Relaxed structures: amorphous SiO2/HfO2 with an oxide layer of 75% Ag and 25% La

Each slab has the added oxide between SiO2 below and HfO2 above. Learned potentials melted, quenched and relaxed it. DFT then relaxed only its middle, for up to 12 steps.

A slab (Ag6Hf24La2O102Si24), relaxed in r2SCAN:
158
Lattice="10.5 0 0 0 10.5 0 0 0 29" pbc="T T F"
O 8.869 8.301 5.324
O 10.175 5.834 5.445
O 0.759 0.532 5.581
O 0.396 3.266 5.627
O 6.502 7.397 5.571
O 6.655 10.052 5.574
O 6.299 2.237 5.71
O 8.28 4 5.725
O 0.887 8.255 5.886
Si 10.03 7.358 6.012
Si 7.415 8.677 5.968
Si 9.808 4.388 6.12
O 5.803 4.938 6.123
Si 6.811 3.659 6.317
Si 0.844 1.93 6.432
Si 6.358 0.833 6.555
Si 0.954 9.727 6.567
Si 6.037 6.415 6.766
O 2.39 1.992 6.995
O 2.43 9.941 7.235
O 4.859 0.7 7.271
O 4.779 7.23 7.408
O 7.738 0.859 7.454
O 10.222 1.77 7.631
O 9.678 7.114 7.575
O 7.6 8.695 7.611
O 10.159 9.803 7.589
Si 3.263 0.778 7.705
O 9.866 4.404 7.734
O 6.827 3.411 7.913
O 7.197 6.24 7.925
Si 9.21 0.554 8.101
Si 8.287 7.394 8.343
O 2.878 5.903 8.476
O 4.265 3.652 8.732
O 1.686 3.774 8.715
Si 3.914 7.117 8.751
Si 0.227 4.29 9.093
Si 5.821 3.301 9.223
O 3.274 0.818 9.299
Si 2.996 4.492 9.274
O 2.918 8.247 9.431
O 6.232 1.771 9.635
O 8.667 0.393 9.666
O 0.211 5.76 9.883
O 8.637 7.464 9.906
Ag 0.63 9.13 9.923
O 4.893 7.11 10.075
O 10.32 3.134 10.165
Si 7.42 1.122 10.542
O 8.488 4.814 10.507
O 5.997 4.194 10.57
Si 9.337 6.194 10.66
Si 3.243 0.365 10.862
O 2.905 4.715 10.867
Si 3.78 8.053 10.876
O 1.719 0.026 11.229
Si 9.174 3.492 11.222
O 4.174 9.541 11.252
O 8.194 2.274 11.358
O 6.587 0.395 11.729
O 4.06 1.496 11.678
O 3.076 7.148 11.984
Si 5.971 4.289 12.223
O 9.381 6.534 12.228
Si 3.162 5.51 12.287
Si 5.422 1.259 12.588
O 9.644 3.972 12.708
O 4.702 5.17 12.665
O 5.921 2.793 12.817
O 7.258 5.043 12.879
Ag 1.496 0.602 13.234
Si 8.814 5.329 13.227
O 2.136 5.205 13.459
O 5.069 0.581 13.978
Ag 5.858 9.273 14.639
O 9.239 5.658 14.713
O 1.768 1.556 14.963
Ag 2.507 6.75 14.952
La 0.871 3.618 15.065
O 6.762 7.559 15.246
Hf 8.543 7.247 15.858
La 3.967 1.603 15.998
Ag 9.995 0.549 16.055
O 9.688 8.76 16.149
O 2.991 8.232 16.28
O 2.7 3.634 16.387
O 9.832 2.794 16.516
O 5.662 2.954 16.486
Ag 4.967 7.024 16.484
O 8.529 6.937 17.746
O 3.986 0.019 17.818
O 0.724 4.982 18.017
Hf 2.549 8.99 18.007
O 4.436 5.186 18.092
O 8.091 9.948 18.065
O 0.775 10.202 18.056
O 7.843 4.395 18.24
Hf 9.732 3.521 18.339
Hf 5.919 3.617 18.262
Hf 2.613 4.009 18.321
O 0.981 7.68 18.422
Hf 9.654 8.724 18.369
O 1.229 2.61 18.909
O 4 2.638 18.877
O 6.356 1.856 19.138
O 3.467 7.871 19.312
O 9.327 1.904 19.422
O 6.302 7.253 19.397
Hf 7.781 0.532 19.63
Hf 4.493 0.775 19.606
Hf 7.849 6.069 19.603
Hf 0.713 0.864 19.69
Hf 0.673 6.196 19.711
Hf 4.599 6.367 19.757
O 9.464 7.354 19.963
O 9.668 4.793 20.14
O 2.547 5.167 20.091
O 2.579 10.45 20.093
O 6.108 4.79 20.189
O 9.661 9.995 20.168
O 6.029 10.088 20.211
O 0.843 0.805 21.808
O 4.346 0.8 21.807
O 7.851 0.804 21.811
O 0.846 6.056 21.82
O 4.348 6.051 21.817
O 7.854 6.053 21.816
O 0.85 3.528 22.016
O 4.346 3.524 22.006
O 7.851 3.527 22.011
O 0.85 8.775 22.008
O 4.351 8.773 22.002
O 7.854 8.776 22.005
Hf 2.599 4.642 22.303
Hf 6.099 4.641 22.297
Hf 9.6 4.645 22.304
Hf 2.601 9.89 22.287
Hf 6.102 9.891 22.291
Hf 9.602 9.895 22.294
Hf 0.848 2.053 23.398
Hf 4.347 2.053 23.393
Hf 7.849 2.055 23.398
Hf 0.851 7.309 23.403
Hf 4.352 7.307 23.397
Hf 7.853 7.307 23.398
O 2.596 0.76 23.759
O 6.098 0.76 23.764
O 9.598 0.762 23.768
O 2.6 3.201 23.83
O 6.095 3.202 23.82
O 9.598 3.204 23.83
O 2.601 6.014 23.774
O 6.104 6.011 23.768
O 9.6 6.015 23.778
O 2.604 8.456 23.821
O 6.102 8.454 23.819
O 9.602 8.458 23.826

A slab (Ag6Hf24La2O102Si24), relaxed in r2SCAN:
158
Lattice="10.5 0 0 0 10.5 0 0 0 29" pbc="T T F"
O 4.819 0.511 5.378
O 2.461 5.691 5.541
O 5.513 8.206 5.529
O 1.726 8.403 5.644
O 7.354 10.024 5.645
O 10.147 10.12 5.618
O 2.208 0.648 5.706
O 3.628 3.132 5.732
O 5.112 5.533 5.718
O 7.657 6.452 5.683
O 10.402 6.494 5.912
Si 5.764 9.775 5.973
Si 3.611 1.467 6.054
Si 3.704 4.766 6.144
Si 6.106 6.777 6.121
Si 1.202 9.896 6.124
Si 1.471 6.856 6.179
Si 8.765 9.824 6.462
Si 8.962 6.721 6.653
O 8.879 8.307 7.058
O 5.441 9.821 7.58
O 8.666 0.412 7.652
O 3.866 1.414 7.655
O 6.324 6.992 7.727
O 1.096 9.805 7.729
O 8.414 3.063 7.8
O 3.632 4.993 7.765
O 1.766 6.825 7.788
O 8.94 5.704 7.933
Si 7.987 1.631 8.449
Si 5.03 0.634 8.471
O 6.371 1.542 8.522
Si 3.048 6.274 8.609
Si 8.961 4.293 8.73
O 4.09 7.516 8.808
O 0.04 3.918 9.09
Si 5.635 7.089 9.192
Ag 10.327 7.152 9.154
O 0.958 1.44 9.284
Si 1.101 10.331 9.263
O 8.9 1.79 9.828
O 5.625 5.578 9.818
Si 10.411 2.469 9.948
O 4.753 0.274 9.995
O 8.041 4.545 9.996
O 2.423 5.804 10.015
O 10.363 9.625 10.023
O 2.417 9.858 10.032
O 6.391 8.072 10.227
Si 6.718 4.944 10.871
O 8.867 7.906 11.039
Si 3.556 10.448 11.053
O 0.906 7.587 11.25
Si 10.224 8.722 11.403
O 0.227 2.757 11.491
Si 1.891 6.308 11.472
Si 7.33 7.758 11.573
O 3.089 1.252 11.833
O 7.111 6.18 11.845
O 6.305 3.785 11.858
O 3.972 9.252 12.066
O 1.078 5.13 12.165
O 3.16 6.758 12.329
Si 0.103 3.934 12.65
Ag 1.126 0.796 12.782
Ag 4.476 2.55 12.829
O 10.263 9.525 12.752
O 9.109 4.375 12.857
O 7.153 8.623 12.885
Si 3.654 8.085 13.146
Ag 8.773 0.457 13.281
Hf 7.312 4.096 13.773
O 7.581 2.044 13.926
O 0.765 3.237 13.959
O 4.915 7.596 13.999
O 2.516 8.407 14.276
O 5.431 3.623 14.547
O 7.382 6.142 14.616
Hf 6.702 8.165 14.861
Ag 2.376 10.378 15.034
Si 1.662 3.355 15.303
O 2.857 4.459 15.255
O 7.313 10.034 15.331
O 2.484 1.947 15.473
O 8.065 3.794 15.658
O 5.049 0.892 15.919
Hf 7.279 1.637 15.889
O 10.403 5.972 15.928
Hf 4.331 2.844 15.981
La 3.154 6.857 16.021
Hf 8.404 5.653 16.328
O 5.123 8.161 16.467
Ag 9.283 9.702 16.562
O 0.798 3.569 16.653
O 7.783 7.659 16.694
O 6.089 2.845 17.149
Si 0.428 5.08 17.193
O 8.636 1.379 17.27
Hf 4.682 10.156 17.436
O 6.844 5.515 17.639
O 2.781 9.262 17.639
O 3.66 3.56 17.749
O 1.752 5.86 17.741
O 9.586 4.875 18.066
Hf 6.251 7.394 18.082
O 6.366 9.509 18.279
O 4.515 6.263 18.427
Hf 5.658 4.195 18.582
O 4.261 1.033 18.725
O 10.09 9.387 18.782
La 8.931 2.67 19.236
Hf 1.54 9.364 19.212
Hf 3.089 2.45 19.494
Hf 2.877 5.652 19.5
Hf 8.136 9.481 19.467
O 1.745 0.762 19.848
O 7.086 3.849 19.85
O 1.697 4.005 19.848
O 7.18 7.703 19.843
O 1.948 7.526 19.904
O 7.561 0.715 19.961
O 4.279 4.085 20.047
O 3.127 2.35 21.559
O 8.38 2.351 21.577
O 3.123 5.849 21.558
O 8.375 5.854 21.576
O 3.129 9.363 21.56
O 8.384 9.36 21.577
O 0.598 2.35 21.763
O 5.854 2.353 21.769
O 0.595 5.849 21.76
O 5.849 5.854 21.763
O 0.601 9.352 21.765
O 5.855 9.355 21.768
Hf 1.715 0.603 22.045
Hf 1.711 4.101 22.043
Hf 1.71 7.601 22.041
Hf 6.969 0.604 22.062
Hf 6.965 4.103 22.059
Hf 6.964 7.604 22.06
Hf 4.375 2.352 23.15
Hf 4.373 5.852 23.147
Hf 4.377 9.355 23.148
Hf 9.632 2.348 23.16
Hf 9.629 5.849 23.159
Hf 9.634 9.351 23.16
O 3.084 0.607 23.521
O 8.338 0.603 23.538
O 3.08 4.104 23.516
O 8.334 4.102 23.533
O 3.081 7.604 23.511
O 8.335 7.603 23.533
O 0.281 0.6 23.58
O 5.524 0.603 23.582
O 0.277 4.099 23.578
O 5.52 4.105 23.577
O 0.277 7.597 23.575
O 5.52 7.603 23.578

A slab (Ag6Hf24La2O102Si24), relaxed in r2SCAN:
158
Lattice="10.5 0 0 0 10.5 0 0 0 29" pbc="T T F"
O 3.032 5.545 5.379
O 1.016 7.548 5.414
O 3.666 2.724 5.456
O 10.329 9.98 5.605
O 8.821 7.913 5.681
O 4.324 0.111 5.841
O 6.169 8.656 5.804
O 1.853 0.997 5.987
O 6.963 6.157 6.044
O 3.54 8.05 6.042
O 9.912 2.078 6.101
Si 3.625 4.202 6.146
Si 2.386 6.914 6.061
Si 10.304 8.427 6.082
Si 3.38 1.358 6.308
Si 7.364 7.682 6.348
Si 0.332 0.782 6.423
Si 4.714 9.126 6.385
O 7.902 3.769 6.532
O 5.187 4.408 6.513
O 10.488 4.592 6.824
Si 6.7 4.818 6.89
Si 9.413 3.357 6.968
O 2.556 3.998 7.369
O 1.871 6.428 7.545
O 10.494 8.426 7.713
Si 1.29 4.928 7.781
O 3.558 1.579 7.915
O 7.48 7.823 7.947
O 0.295 0.471 8.026
O 4.841 9.188 7.987
O 9.469 2.91 8.529
O 6.757 5.049 8.501
Si 10.331 9.633 8.802
O 4.723 3.605 9.129
Si 4.163 2.097 9.329
O 0.939 4.565 9.293
O 8.786 9.678 9.259
Si 7.703 8.48 9.393
Si 4.982 9.723 9.497
O 5.23 0.858 9.628
Ag 2.979 7.046 9.647
Si 5.697 4.777 9.732
Si 10.094 3.756 9.791
O 6.415 9.176 10.071
O 0.737 9.368 10.105
O 4.937 6.109 10.151
O 9.162 4.962 10.296
O 3.783 9.076 10.305
O 8.113 7.325 10.415
O 3.191 2.045 10.633
O 10.46 2.747 10.963
O 6.412 4.07 11.019
Si 9.145 6.325 11.144
O 0.084 7.094 11.211
Si 0.434 8.659 11.541
Ag 6.413 0.775 11.885
Ag 5.48 7.33 11.941
Si 3.3 2.28 12.262
O 9.625 9.337 12.259
Ag 3.822 9.688 12.325
O 4.204 3.63 12.483
Si 5.856 3.794 12.544
Si 0.181 2.643 12.574
O 8.634 6.036 12.62
O 1.627 8.86 12.573
O 1.761 2.258 12.816
O 9.672 1.404 12.99
O 4.056 1.141 13.127
O 6.571 2.527 13.2
O 10.35 3.913 13.438
O 6.184 5.184 13.36
Si 9.454 10.392 13.491
Si 7.536 5.98 13.822
O 7.007 7.558 13.877
O 7.947 10.087 14.071
O 1.823 6.688 14.289
Hf 1.594 8.576 14.63
O 0.108 10.164 14.626
Ag 8.189 2.947 14.939
Si 7.486 8.73 14.934
O 8.277 5.433 15.101
La 0.207 5.413 15.155
O 2.711 10.062 15.302
La 4.79 0.914 15.448
O 8.753 8.234 15.772
O 6.179 9.055 15.826
Hf 1.208 1.068 15.938
O 2.776 2.259 16.182
O 6.271 2.436 16.242
O 10.259 2.39 16.239
O 0.728 7.887 16.362
O 1.104 4.611 17.25
Ag 2.456 7.796 17.538
Hf 9.747 8.669 17.517
O 0.715 10.37 17.469
O 4.702 4.794 17.569
O 4.784 10.297 17.617
O 8.169 4.209 17.836
O 7.958 9.688 17.816
Hf 6.219 3.354 17.928
Hf 2.857 3.734 17.865
Hf 6.025 8.72 17.898
Hf 10.132 3.414 18.102
O 4.318 2.432 18.496
O 9.418 7.056 18.489
O 4.284 7.69 18.457
O 1.484 2.429 18.698
O 6.64 6.96 18.754
O 9.595 1.712 19.056
O 6.644 1.772 19.131
Hf 4.674 0.712 19.34
Hf 8.218 5.708 19.283
Hf 4.747 5.924 19.283
Hf 8.106 0.445 19.369
Hf 0.981 0.606 19.355
O 3.085 4.734 19.639
O 9.906 9.743 19.728
O 2.834 10.332 19.722
O 9.808 4.501 19.799
O 6.343 4.619 19.775
O 6.26 9.766 19.768
O 1.114 0.559 21.439
O 4.621 0.561 21.434
O 8.124 0.556 21.443
O 1.11 5.807 21.44
O 4.62 5.806 21.436
O 8.116 5.806 21.439
O 1.114 3.282 21.628
O 4.617 3.285 21.629
O 8.115 3.278 21.629
O 1.119 8.535 21.631
O 4.623 8.537 21.619
O 8.125 8.531 21.631
Hf 2.865 4.403 21.921
Hf 6.369 4.403 21.923
Hf 9.864 4.401 21.921
Hf 2.872 9.654 21.917
Hf 6.375 9.654 21.918
Hf 9.871 9.655 21.929
Hf 1.117 1.818 23.02
Hf 4.619 1.819 23.018
Hf 8.117 1.817 23.024
Hf 1.115 7.068 23.02
Hf 4.618 7.071 23.013
Hf 8.118 7.066 23.021
O 2.873 0.53 23.385
O 6.369 0.53 23.387
O 9.872 0.529 23.4
O 2.866 2.971 23.448
O 9.865 2.97 23.449
O 2.866 5.782 23.386
O 6.369 5.781 23.392
O 9.866 5.777 23.392
O 2.872 8.221 23.442
O 6.366 8.222 23.443
O 6.366 2.972 23.453
O 9.868 8.219 23.456

A slab (Ag6Hf24La2O102Si24), relaxed in r2SCAN:
158
Lattice="10.5 0 0 0 10.5 0 0 0 29" pbc="T T F"
O 9.397 2.346 5.356
O 0.727 4.237 5.39
O 8.346 4.826 5.363
O 1.41 1.772 5.826
Si 9.644 3.925 5.758
O 10.32 10.194 5.847
O 3.377 3.662 6.034
O 6.551 6.678 5.97
Si 10.37 1.303 6.142
Si 1.814 3.294 6.236
O 2.364 9.515 6.351
Si 7.235 5.285 6.48
O 6.019 4.172 6.625
O 4.699 8.564 6.575
Si 0.819 9.331 6.802
O 4.219 6.012 6.895
Si 4.443 4.417 7.017
Si 5.361 7.169 6.962
O 0.429 7.787 7.13
O 9.6 4.135 7.345
Si 3.451 9.07 7.479
O 9.992 1.498 7.724
O 1.483 3.366 7.834
O 7.773 5.666 7.989
O 2.749 7.837 8.317
O 0.869 9.965 8.302
O 4.112 3.984 8.542
Si 0.24 4.218 8.464
Si 1.226 7.245 8.479
O 5.928 7.349 8.49
O 4.053 10.207 8.482
O 0.948 5.666 8.575
Si 10.428 0.563 8.977
O 6.552 10.261 9.146
Si 7.179 6.616 9.245
O 9.142 10.269 9.518
Si 5.057 0.174 9.63
O 9.981 3.828 9.794
O 5.011 1.791 9.856
Si 4.178 3.206 9.946
O 0.675 7.713 9.957
O 7.826 8.011 9.967
Si 7.767 9.669 10.016
O 0.78 1.197 10.162
O 2.723 2.754 10.362
O 7.03 5.507 10.447
O 2.506 6.031 10.788
O 4.744 9.78 10.947
O 4.61 4.372 11.036
Si 1.669 1.976 11.271
Si 9.839 3.433 11.334
Si 1.529 7.274 11.27
O 9.227 1.933 11.437
O 7.521 10.482 11.517
O 6.869 2.828 11.552
O 4.723 7.088 11.569
O 2.51 8.53 11.633
Si 7.195 4.461 11.706
Si 3.835 5.688 11.67
O 0.819 3.26 11.912
Si 4.103 8.592 11.872
O 8.812 4.453 12.05
Si 7.813 1.554 12.079
O 2.181 1.122 12.499
O 0.756 6.815 12.6
O 6.418 4.945 13.035
Ag 6.983 8.898 12.966
O 3.317 5.44 13.184
O 4.492 9.025 13.372
O 7.931 1.562 13.697
Ag 3.851 0.584 13.858
Hf 1.556 5.78 14.144
Ag 1.841 2.589 14.181
O 6.639 7.238 14.254
Ag 6.072 2.094 14.422
O 0.344 4.223 14.423
Si 6.649 5.661 14.49
O 4.203 2.799 14.856
O 7.984 5.116 15.192
Ag 4.058 8.674 15.408
La 9.195 3.262 15.472
O 5.335 5.261 15.464
Si 4.128 4.134 15.745
O 1.617 6.961 15.682
O 2.609 4.672 15.778
Ag 6.966 8.557 15.801
O 4.432 3.936 17.33
O 10.411 4.483 17.327
La 1.882 0.315 17.407
O 10.279 1.833 17.408
Hf 1.723 5.875 17.444
O 3.979 9.397 17.4
O 7.161 1.641 17.632
O 7.18 9.657 17.569
O 10.367 9.662 17.552
O 3.833 1.525 17.681
O 7.253 4.383 17.666
O 3.713 6.611 17.705
O 7.153 6.906 17.691
O 10.479 6.953 17.741
Hf 5.531 5.579 18.016
Hf 5.446 0.345 18.051
Hf 8.846 0.367 18.092
Hf 8.862 5.669 18.069
O 2.031 4.17 18.727
Hf 0.22 3.092 19.014
Hf 3.677 2.979 19.091
Hf 3.637 8.156 19.107
Hf 7.177 3.041 19.18
Hf 7.138 8.288 19.227
Hf 0.152 8.351 19.164
O 1.958 9.368 19.152
O 1.843 1.768 19.517
O 5.421 4.216 19.515
O 8.997 4.201 19.462
O 1.874 6.904 19.505
O 5.405 9.444 19.477
O 8.837 9.464 19.547
O 5.473 1.657 19.62
O 8.918 1.681 19.625
O 5.438 6.919 19.617
O 8.835 6.932 19.666
O 0.151 2.829 21.27
O 3.657 2.825 21.267
O 7.157 2.827 21.268
O 0.149 8.08 21.282
O 3.656 8.076 21.279
O 7.157 8.079 21.281
O 0.158 0.3 21.468
O 3.658 0.298 21.465
O 7.159 0.298 21.468
O 0.159 5.553 21.475
O 3.659 5.551 21.471
O 7.16 5.552 21.473
Hf 1.908 1.414 21.751
Hf 5.41 1.413 21.751
Hf 8.908 1.417 21.753
Hf 1.909 6.666 21.765
Hf 5.41 6.665 21.764
Hf 8.908 6.669 21.768
Hf 0.159 4.077 22.857
Hf 3.659 4.076 22.854
Hf 7.16 4.076 22.856
Hf 0.157 9.333 22.863
Hf 3.658 9.332 22.86
Hf 7.158 9.331 22.862
O 1.907 2.783 23.221
O 5.408 2.782 23.223
O 8.907 2.784 23.228
O 1.906 8.037 23.235
O 5.407 8.036 23.236
O 8.906 8.037 23.243
O 1.912 5.224 23.288
O 5.409 5.223 23.286
O 8.91 5.225 23.289
O 1.909 10.479 23.282
O 5.407 10.479 23.282
O 8.909 10.48 23.285

A slab (Ag6Hf24La2O102Si24), relaxed in r2SCAN:
158
Lattice="10.5 0 0 0 10.5 0 0 0 29" pbc="T T F"
O 9.19 0.723 5.394
O 6.332 1.3 5.374
O 3.861 0.31 5.537
O 1.359 10.039 5.62
O 3.289 8.157 5.801
O 3.444 5.372 5.953
Si 7.74 1.018 6.148
Si 4.929 1.329 6.227
Si 2.856 9.693 6.183
Si 10.483 0.13 6.265
O 4.402 2.863 6.307
Si 3.821 6.833 6.58
O 5.456 6.79 6.597
Si 3.469 4.04 6.903
O 7.414 4.981 6.866
O 7.447 10.14 6.93
O 1.947 3.514 6.952
O 8.003 7.577 6.963
O 0.426 1.409 7.135
O 7.867 2.301 7.135
O 9.841 3.925 7.101
O 9.927 9.384 7.139
Si 6.879 6.454 7.291
Si 0.567 2.962 7.527
Si 8.284 3.799 7.562
Si 8.409 9.022 7.568
O 5.157 0.792 7.761
O 3.045 9.826 7.813
O 3.082 6.84 8.058
O 3.98 4.497 8.408
O 5.314 8.679 8.581
Si 4.472 10.071 8.586
O 6.716 6.516 8.911
O 0.556 2.949 9.145
O 8.104 3.951 9.154
O 8.279 9.181 9.16
Si 3.304 5.905 9.307
O 10.042 0.521 9.723
Si 5.682 7.589 9.792
Ag 4.051 2.632 9.878
O 0.06 8.36 10.035
Si 7.751 5.258 10.063
O 1.914 6.14 10.131
O 4.178 10.468 10.148
Si 0.501 1.706 10.243
O 4.493 6.539 10.153
Si 9.448 9.564 10.255
O 1.936 0.975 10.585
O 8.866 6.117 10.663
O 6.444 4.747 10.789
Si 1.257 7.556 10.772
O 2.441 8.689 10.772
O 6.307 8.162 11.089
Si 2.85 10.215 11.127
O 5.454 2.355 11.491
O 10.483 2.406 11.596
O 8.936 9.778 11.741
Si 6.078 3.742 12.01
O 0.823 7.204 12.271
Ag 8.256 1.251 12.449
Ag 8.153 7.654 12.368
O 4.948 4.699 12.692
O 3.001 10.262 12.742
O 7.378 3.417 12.917
O 0.051 4.712 12.879
Si 0.367 3.127 13.009
Ag 5.59 8.605 13.02
Ag 5.565 0.929 13.067
O 1.951 2.897 13.271
Si 0.244 6.247 13.434
O 9.252 6.598 13.966
O 9.839 2.587 14.131
Si 4.763 4.98 14.257
Si 3.308 10.194 14.416
O 4.015 6.372 14.522
O 4.906 9.952 14.554
La 8.387 4.58 14.666
O 1.239 6.239 14.677
Si 2.646 2.773 14.756
O 4.059 3.59 14.826
O 2.884 1.171 14.96
O 6.169 4.959 15.05
O 2.502 9.069 15.29
Ag 10.455 1.231 15.72
O 1.664 3.42 15.812
Hf 2.621 6.979 15.838
O 3.265 5.505 17.157
La 5.534 4.056 17.258
O 1.1 7.619 17.264
O 7.701 5.371 17.359
O 3.849 7.99 17.444
O 0.196 10.25 17.402
O 7.207 0.066 17.474
O 7.565 2.767 17.467
O 3.61 2.765 17.607
O 0.199 5.18 17.563
O 7.245 8.086 17.571
O 3.835 10.497 17.55
O 0.129 2.648 17.702
Hf 1.909 3.94 17.793
Hf 2.121 9.362 17.795
Hf 5.53 9.359 17.942
Hf 8.847 9.435 17.884
Hf 9.079 4.082 18.143
O 5.508 5.638 18.959
Hf 0.409 6.633 19.022
Hf 3.752 6.648 19.043
Hf 7.321 6.628 18.977
Hf 3.792 1.45 19.081
Hf 7.217 1.51 19.053
O 1.99 0.274 19.246
Hf 0.261 1.324 19.163
O 8.962 0.264 19.326
O 9.2 8.072 19.324
O 5.545 0.264 19.364
O 2.063 5.488 19.351
O 1.956 2.768 19.547
O 5.564 2.764 19.468
O 9.06 5.555 19.516
O 2.09 8.119 19.506
O 5.484 8.091 19.524
O 8.981 2.75 19.644
O 0.289 1.661 21.191
O 3.785 1.662 21.193
O 7.288 1.661 21.192
O 0.289 6.912 21.195
O 3.786 6.911 21.196
O 7.285 6.913 21.196
O 0.286 4.183 21.384
O 3.787 4.184 21.389
O 7.287 4.184 21.387
O 0.286 9.433 21.387
O 3.79 9.436 21.385
O 7.286 9.433 21.39
Hf 2.036 3.065 21.677
Hf 5.536 3.066 21.677
Hf 9.037 3.065 21.676
Hf 2.038 8.316 21.68
Hf 5.535 8.314 21.682
Hf 9.037 8.315 21.681
Hf 0.287 0.4 22.773
Hf 3.788 0.4 22.774
Hf 7.287 0.399 22.775
Hf 0.287 5.649 22.774
Hf 3.786 5.649 22.777
Hf 7.287 5.649 22.775
O 2.035 1.689 23.149
O 5.538 1.684 23.144
O 9.037 1.685 23.145
O 9.037 6.936 23.149
O 2.034 4.498 23.203
O 5.538 4.494 23.206
O 9.037 4.496 23.204
O 2.037 6.94 23.152
O 5.534 6.935 23.152
O 2.038 9.75 23.202
O 5.536 9.743 23.211
O 9.038 9.746 23.207

A slab (Ag6Hf24La2O102Si24), relaxed in r2SCAN:
158
Lattice="10.5 0 0 0 10.5 0 0 0 29" pbc="T T F"
O 3.067 4.83 5.38
O 4.667 7.1 5.448
O 5.625 4.54 5.5
O 2.52 8.545 5.575
O 5.421 1.825 5.761
O 1.335 2.779 5.789
O 0.708 10.421 5.832
Si 4.436 5.567 5.894
O 0.04 7.7 5.91
O 4.965 9.688 5.893
O 9.241 5.176 6.02
Si 4.02 8.399 6.184
O 3.071 0.876 6.281
O 7.597 3.036 6.259
Si 1.106 8.886 6.292
Si 1.522 1.25 6.395
Si 5.995 3.208 6.365
Si 2.011 4.146 6.422
Si 4.64 0.647 6.526
Si 10.241 6.297 6.688
O 1.077 5.396 6.876
Si 8.636 4.002 6.99
O 4.352 5.691 7.515
O 9.753 3.099 7.731
O 2.792 3.655 7.775
O 3.855 8.33 7.814
O 1.115 1.322 7.94
O 5.402 3.393 7.889
O 1.316 8.785 7.919
O 5.012 0.699 8.11
O 7.817 4.798 8.146
O 9.558 6.74 8.107
Si 4.153 4.334 8.374
Si 10.461 2.067 8.748
Si 2.661 8.774 8.836
Si 8.626 5.834 9.075
O 7.424 6.916 9.42
O 9.341 1.209 9.559
O 3.183 10.121 9.58
Si 4.586 0.457 9.66
O 0.812 2.91 9.831
O 4.233 4.65 9.919
O 2.449 7.685 10.033
O 4.235 1.839 10.436
O 4.966 7.686 10.408
O 9.086 5.293 10.503
O 5.793 10.307 10.536
Si 6.487 7.195 10.672
Si 9.036 1.427 11.159
Si 3.551 7.614 11.252
Si 0.915 2.803 11.43
O 8.398 2.917 11.442
Si 4.77 5.045 11.385
O 6.229 5.761 11.461
O 7.198 8.307 11.606
O 8.078 0.301 11.743
Si 9.121 4.343 11.815
Si 6.724 9.876 11.821
O 0.02 1.495 11.876
Si 3.936 2.365 11.942
O 3.628 6.075 11.944
O 2.395 2.864 11.977
O 0.215 4.133 11.983
O 4.84 3.699 12.244
O 3.329 8.633 12.435
O 4.144 1.423 13.168
Ag 1.43 7.777 13.197
O 8.606 4.855 13.267
O 6.081 9.889 13.278
Ag 2.252 5.066 13.699
Ag 5.775 7.674 13.847
O 10.186 6.847 14.101
Si 9.706 5.36 14.498
O 0.342 4.235 14.585
La 4.205 10.395 14.739
O 2.822 8.537 15.135
Ag 1.141 2.549 15.392
La 7.401 2.922 15.492
Ag 3.748 3.224 15.532
Ag 0.163 8.273 15.692
O 5.635 4.332 15.775
O 4.929 6.973 15.839
O 8.825 5.238 15.86
O 2.385 5.947 15.907
Si 3.315 7.277 15.955
O 2.367 1.035 16.083
O 8.896 1.301 16.103
O 5.759 1.142 16.193
Hf 5.717 5.664 17.269
O 3.087 7.588 17.543
O 7.415 6.771 17.607
O 0.329 9.538 17.566
Hf 9.057 0.229 17.702
O 7.34 4.195 17.699
O 0.19 6.878 17.703
O 7.325 9.498 17.68
O 0.404 4.359 17.776
Hf 1.931 0.415 17.925
O 3.855 4.846 17.912
Hf 9.07 5.587 17.917
O 3.886 10.08 17.891
Hf 5.804 0.399 18.02
Hf 1.947 5.825 18.009
O 0.045 1.404 18.5
O 7.663 1.392 18.643
O 2.391 2.134 18.887
O 5.299 2.1 18.989
O 5.368 7.197 18.967
Hf 7.25 8.131 19.207
Hf 0.493 3.132 19.306
Hf 3.869 3.455 19.347
Hf 0.224 8.244 19.308
Hf 3.771 8.442 19.268
Hf 7.158 3.148 19.369
O 9.005 6.998 19.527
O 1.998 7.136 19.61
O 9.075 4.119 19.665
O 9.103 9.588 19.709
O 1.987 9.719 19.717
O 2.048 4.478 19.796
O 5.639 4.475 19.831
O 5.616 9.626 19.783
O 0.317 3.235 21.428
O 3.814 3.233 21.429
O 7.314 3.234 21.427
O 0.316 8.485 21.426
O 3.814 8.484 21.427
O 7.316 8.484 21.424
O 0.317 0.512 21.621
O 3.816 0.511 21.622
O 7.315 0.511 21.62
O 0.316 5.762 21.621
O 3.816 5.76 21.624
O 7.317 5.761 21.62
Hf 2.065 4.647 21.913
Hf 5.565 4.647 21.912
Hf 9.066 4.648 21.912
Hf 2.065 9.899 21.911
Hf 5.565 9.898 21.91
Hf 9.066 9.899 21.909
Hf 0.317 1.983 23.01
Hf 3.816 1.983 23.012
Hf 7.316 1.983 23.011
Hf 0.316 7.235 23.011
Hf 3.817 7.234 23.012
Hf 7.316 7.234 23.008
O 2.067 0.836 23.435
O 5.566 0.838 23.435
O 9.065 0.836 23.434
O 2.063 3.278 23.387
O 5.565 3.279 23.387
O 9.066 3.277 23.384
O 2.066 6.087 23.437
O 5.567 6.089 23.434
O 9.066 6.087 23.436
O 2.064 8.529 23.385
O 5.566 8.529 23.384
O 9.064 8.528 23.382
